Relaxed surfaces of IrZn15 (P-6m2)

Miller indices refer to the conventional cell with roughly a = 5.4 Å, c = 9.3 Å. A slab's termination, or an adsorbate's site, needn't be the most stable one. Unless it was free, the lattice is the bulk crystal's, which may come from another functional.

A (0001) slab (2 Ir and 30 Zn atoms), relaxed in r2SCAN with the first 16 atoms held:
32
Lattice="5.4597 0 0 -2.7298 4.7282 0 0 0 29.4779" pbc="T T F"
Ir 0 0 11.47
Zn -1.337 2.38 11.47
Zn 1.337 2.38 11.47
Zn 0 4.696 11.47
Zn 1.36 0.785 13.604
Zn 4.1 0.785 13.604
Zn 2.73 3.158 13.604
Zn 0 3.152 13.698
Zn 0 0 15.78
Zn 2.73 0.014 15.78
Zn 1.377 2.357 15.78
Zn 4.083 2.357 15.78
Zn 0 3.152 17.863
Zn 1.36 0.785 17.956
Zn 4.1 0.785 17.956
Zn 2.73 3.158 17.956
Zn 0 0 7.044
Zn 2.73 0.017 6.986
Zn 1.379 2.356 6.986
Zn 4.08 2.356 6.986
Zn 0 3.152 9.163
Zn 1.367 0.789 9.309
Zn 4.093 0.789 9.309
Zn 2.73 3.15 9.309
Ir 0 0 20.11
Zn -1.332 2.383 20.107
Zn 1.332 2.383 20.107
Zn 0 4.691 20.107
Zn 1.387 0.801 22.295
Zn 4.073 0.801 22.295
Zn 2.73 3.127 22.295
Zn 0 3.152 22.558
